Relaxed crystal structures

Sc3Hf4N8 (C2/m), relaxed in r2SCAN:
{"group": "C2/m", "cell": {"a": 8.934, "b": 8.999, "c": 6.357, "beta": 134.62}, "sites": [["Sc", "2a", 0, 0, 0], ["Sc", "4e", 0.25, 0.25, 0], ["Hf", "2b", 0, 0.5, 0], ["Hf", "2d", 0, 0.5, 0.5], ["Hf", "4f", 0.25, 0.25, 0.5], ["N", "4g", 0, 0.2516, 0], ["N", "4h", 0, 0.26, 0.5], ["N", "4i", 0.2604, 0, 0.5052], ["N", "4i", 0.2661, 0, 0.0247]]}

BaLaHf2N4 (P4mm), relaxed in r2SCAN:
{"group": "P4mm", "cell": {"a": 4.061, "c": 8.24}, "sites": [["Ba", "1a", 0, 0, 0.835], ["La", "1b", 0.5, 0.5, 0.1188], ["Hf", "1a", 0, 0, 0.4008], ["Hf", "1b", 0.5, 0.5, 0.5816], ["N", "1a", 0, 0, 0.1569], ["N", "1b", 0.5, 0.5, 0.8277], ["N", "2c", 0.5, 0, 0.492]]}

Hf3Si2N6 (R-3m), relaxed in r2SCAN:
{"group": "R-3m", "cell": {"a": 3.09, "c": 45.011}, "sites": [["Hf", "3a", 0, 0, 0], ["Hf", "6c", 0, 0, 0.3933], ["Si", "6c", 0, 0, 0.125], ["N", "6c", 0, 0, 0.3031], ["N", "6c", 0, 0, 0.0862], ["N", "6c", 0, 0, 0.1986]]}

HfMoSi2N5 (R3m), relaxed in r2SCAN:
{"group": "R3m", "cell": {"a": 2.965, "c": 38.088}, "sites": [["Hf", "3a", 0, 0, 0.8305], ["Mo", "3a", 0, 0, 0.4238], ["Si", "3a", 0, 0, 0.0125], ["Si", "3a", 0, 0, 0.5754], ["N", "3a", 0, 0, 0.6675], ["N", "3a", 0, 0, 0.0585], ["N", "3a", 0, 0, 0.1238], ["N", "3a", 0, 0, 0.5298], ["N", "3a", 0, 0, 0.9219]]}

HfNbSi2N5 (R3m), relaxed in r2SCAN:
{"group": "R3m", "cell": {"a": 3.024, "c": 37.41}, "sites": [["Hf", "3a", 0, 0, 0.8305], ["Nb", "3a", 0, 0, 0.426], ["Si", "3a", 0, 0, 0.013], ["Si", "3a", 0, 0, 0.576], ["N", "3a", 0, 0, 0.6672], ["N", "3a", 0, 0, 0.0593], ["N", "3a", 0, 0, 0.1291], ["N", "3a", 0, 0, 0.5294], ["N", "3a", 0, 0, 0.9213]]}

Hf4Ta5Si6N18 (C2/m), relaxed in r2SCAN:
{"group": "C2/m", "cell": {"a": 5.24, "b": 9.083, "c": 15.269, "beta": 96.56}, "sites": [["Ta", "2a", 0, 0, 0], ["Hf", "4g", 0, 0.3361, 0], ["Hf", "4i", 0.3932, 0, 0.1785], ["Ta", "8j", 0.3909, 0.3329, 0.1756], ["Si", "4i", 0.7919, 0, 0.3724], ["Si", "8j", 0.7902, 0.333, 0.3722], ["N", "4i", 0.7001, 0, 0.0861], ["N", "8j", 0.6911, 0.3335, 0.0839], ["N", "4i", 0.7619, 0, 0.2575], ["N", "8j", 0.7472, 0.3291, 0.2573], ["N", "4i", 0.1352, 0, 0.4021], ["N", "8j", 0.1335, 0.3338, 0.402]]}

KHfTa2N4 (P-3m1), relaxed in PBEsol:
{"group": "P-3m1", "cell": {"a": 3.09, "c": 11.693}, "sites": [["Hf", "1a", 0, 0, 0], ["K", "1b", 0, 0, 0.5], ["Ta", "2d", "1/3", "2/3", 0.7712], ["N", "2d", "1/3", "2/3", 0.1088], ["N", "2d", "1/3", "2/3", 0.3239]]}

KHf3N4 (R-3m), relaxed in r2SCAN:
{"group": "R-3m", "cell": {"a": 3.237, "c": 35.062}, "sites": [["Hf", "3a", 0, 0, 0], ["K", "3b", 0, 0, 0.5], ["Hf", "6c", 0, 0, 0.2555], ["N", "6c", 0, 0, 0.37], ["N", "6c", 0, 0, 0.1058]]}

RbHf2TaN4 (P63mc), relaxed in r2SCAN:
{"group": "P6_3mc", "cell": {"a": 3.19, "c": 24.025}, "sites": [["Hf", "2b", "1/3", "2/3", 0], ["Hf", "2a", 0, 0, 0.3827], ["Ta", "2b", "1/3", "2/3", 0.6069], ["Rb", "2b", "1/3", "2/3", 0.2427], ["N", "2a", 0, 0, 0.0483], ["N", "2a", 0, 0, 0.1536], ["N", "2b", "1/3", "2/3", 0.8427], ["N", "2b", "1/3", "2/3", 0.444]]}

RbHf3N4 (R-3m), relaxed in r2SCAN:
{"group": "R-3m", "cell": {"a": 3.248, "c": 35.974}, "sites": [["Hf", "3a", 0, 0, 0], ["Rb", "3b", 0, 0, 0.5], ["Hf", "6c", 0, 0, 0.2576], ["N", "6c", 0, 0, 0.369], ["N", "6c", 0, 0, 0.1028]]}

RbHf2NbN4 (P63mc), relaxed in r2SCAN:
{"group": "P6_3mc", "cell": {"a": 3.198, "c": 24.025}, "sites": [["Hf", "2b", "1/3", "2/3", 0], ["Hf", "2a", 0, 0, 0.3825], ["Nb", "2b", "1/3", "2/3", 0.6066], ["Rb", "2b", "1/3", "2/3", 0.2418], ["N", "2a", 0, 0, 0.0476], ["N", "2a", 0, 0, 0.154], ["N", "2b", "1/3", "2/3", 0.8431], ["N", "2b", "1/3", "2/3", 0.444]]}

RbHf2TiN4 (R3m), relaxed in r2SCAN:
{"group": "R3m", "cell": {"a": 3.19, "c": 35.478}, "sites": [["Hf", "3a", 0, 0, 0], ["Hf", "3a", 0, 0, 0.2554], ["Ti", "3a", 0, 0, 0.7403], ["Rb", "3a", 0, 0, 0.4956], ["N", "3a", 0, 0, 0.3684], ["N", "3a", 0, 0, 0.0984], ["N", "3a", 0, 0, 0.8941], ["N", "3a", 0, 0, 0.6297]]}

RbHf3N4 (P63mc), relaxed in PBEsol:
{"group": "P6_3mc", "cell": {"a": 3.215, "c": 24.024}, "sites": [["Hf", "2b", "1/3", "2/3", 0], ["Hf", "2a", 0, 0, 0.3854], ["Hf", "2b", "1/3", "2/3", 0.6132], ["Rb", "2b", "1/3", "2/3", 0.2486], ["N", "2a", 0, 0, 0.0492], ["N", "2a", 0, 0, 0.1574], ["N", "2b", "1/3", "2/3", 0.8452], ["N", "2b", "1/3", "2/3", 0.4454]]}

RbHf3N4 (P63mc), relaxed in r2SCAN:
{"group": "P6_3mc", "cell": {"a": 3.238, "c": 24.242}, "sites": [["Hf", "2b", "1/3", "2/3", 0], ["Hf", "2a", 0, 0, 0.385], ["Hf", "2b", "1/3", "2/3", 0.613], ["Rb", "2b", "1/3", "2/3", 0.2478], ["N", "2a", 0, 0, 0.047], ["N", "2a", 0, 0, 0.1562], ["N", "2b", "1/3", "2/3", 0.8459], ["N", "2b", "1/3", "2/3", 0.4453]]}

RbHf3N4 (R3m), relaxed in PBEsol:
{"group": "R3m", "cell": {"a": 3.225, "c": 36.351}, "sites": [["Hf", "3a", 0, 0, 0], ["Hf", "3a", 0, 0, 0.0798], ["Hf", "3a", 0, 0, 0.5932], ["Rb", "3a", 0, 0, 0.1727], ["N", "3a", 0, 0, 0.7035], ["N", "3a", 0, 0, 0.4384], ["N", "3a", 0, 0, 0.8983], ["N", "3a", 0, 0, 0.2985]]}

Na2Hf3N4 (R-3m), relaxed in PBEsol:
{"group": "R-3m", "cell": {"a": 3.214, "c": 42.361}, "sites": [["Hf", "3a", 0, 0, 0], ["Hf", "6c", 0, 0, 0.3968], ["Na", "6c", 0, 0, 0.2061], ["N", "6c", 0, 0, 0.3029], ["N", "6c", 0, 0, 0.0876]]}

KHf2TiN4 (Pm), relaxed in PBEsol:
{"group": "Pm", "cell": {"a": 5.465, "b": 3.165, "c": 11.595, "beta": 98.9}, "sites": [["Ti", "1a", 0, 0, 0], ["Hf", "1b", 0.4952, 0.5, -0.0012], ["Hf", "1a", 0.746, 0, 0.225], ["Ti", "1b", 0.2473, 0.5, 0.2308], ["Hf", "1a", 0.2538, 0, 0.7653], ["Hf", "1b", 0.7573, 0.5, 0.7659], ["K", "1a", 0.4973, 0, 0.4941], ["K", "1b", 1.001, 0.5, 0.4949], ["N", "1a", 0.3616, 0, 0.1068], ["N", "1b", 0.8756, 0.5, 0.1068], ["N", "1a", 0.1185, 0, 0.3085], ["N", "1b", 0.5913, 0.5, 0.3122], ["N", "1a", 0.8922, 0, 0.6763], ["N", "1b", 0.3921, 0.5, 0.6771], ["N", "1a", 0.6322, 0, 0.8901], ["N", "1b", 0.1261, 0.5, 0.8904]]}

KHf2TiN4 (Pm), relaxed in r2SCAN:
{"group": "Pm", "cell": {"a": 5.5, "b": 3.184, "c": 11.69, "beta": 98.89}, "sites": [["Ti", "1a", 0, 0, 0], ["Hf", "1b", 0.4948, 0.5, 0.9985], ["Hf", "1a", 0.7453, 0, 0.225], ["Ti", "1b", 0.2469, 0.5, 0.231], ["Hf", "1a", 0.2543, 0, 0.7646], ["Hf", "1b", 0.7582, 0.5, 0.7657], ["K", "1a", 0.4976, 0, 0.4938], ["K", "1b", 0.0009, 0.5, 0.4947], ["N", "1a", 0.3653, 0, 0.106], ["N", "1b", 0.8732, 0.5, 0.1065], ["N", "1a", 0.1183, 0, 0.3073], ["N", "1b", 0.5918, 0.5, 0.311], ["N", "1a", 0.8924, 0, 0.6778], ["N", "1b", 0.393, 0.5, 0.6783], ["N", "1a", 0.6296, 0, 0.8898], ["N", "1b", 0.1272, 0.5, 0.8898]]}

NaHf3N4 (R-3m), relaxed in r2SCAN:
{"group": "R-3m", "cell": {"a": 3.222, "c": 32.877}, "sites": [["Hf", "3a", 0, 0, 0], ["Na", "3b", 0, 0, 0.5], ["Hf", "6c", 0, 0, 0.2502], ["N", "6c", 0, 0, 0.3727], ["N", "6c", 0, 0, 0.1132]]}

NaHf3N4 (P63/mmc), relaxed in r2SCAN:
{"group": "P6_3/mmc", "cell": {"a": 3.225, "c": 44.023}, "sites": [["Na", "4e", 0, 0, 0.0945], ["Hf", "4f", "1/3", "2/3", 0.0323], ["Hf", "4f", "1/3", "2/3", 0.6569], ["Hf", "4f", "1/3", "2/3", 0.2186], ["N", "2a", 0, 0, 0], ["N", "4f", "1/3", "2/3", 0.5545], ["N", "4f", "1/3", "2/3", 0.1345], ["N", "4e", 0, 0, 0.1896], ["N", "2d", "1/3", "2/3", 0.75]]}

NaHf3N4 (P63mc), relaxed in r2SCAN:
{"group": "P6_3mc", "cell": {"a": 3.223, "c": 43.864}, "sites": [["Na", "2b", "1/3", "2/3", 0.095], ["Na", "2b", "1/3", "2/3", 0.9052], ["Hf", "2b", "1/3", "2/3", 0.5322], ["Hf", "2a", 0, 0, 0.1572], ["Hf", "2b", "1/3", "2/3", 0.7207], ["Hf", "2a", 0, 0, 0.2784], ["Hf", "2b", "1/3", "2/3", 0.3422], ["Hf", "2a", 0, 0, 0.4673], ["N", "2b", "1/3", "2/3", -0.0004], ["N", "2a", 0, 0, 0.0543], ["N", "2b", "1/3", "2/3", 0.6346], ["N", "2b", "1/3", "2/3", 0.1893], ["N", "2b", "1/3", "2/3", 0.2524], ["N", "2b", "1/3", "2/3", 0.8096], ["N", "2a", 0, 0, 0.3644], ["N", "2b", "1/3", "2/3", 0.4448]]}
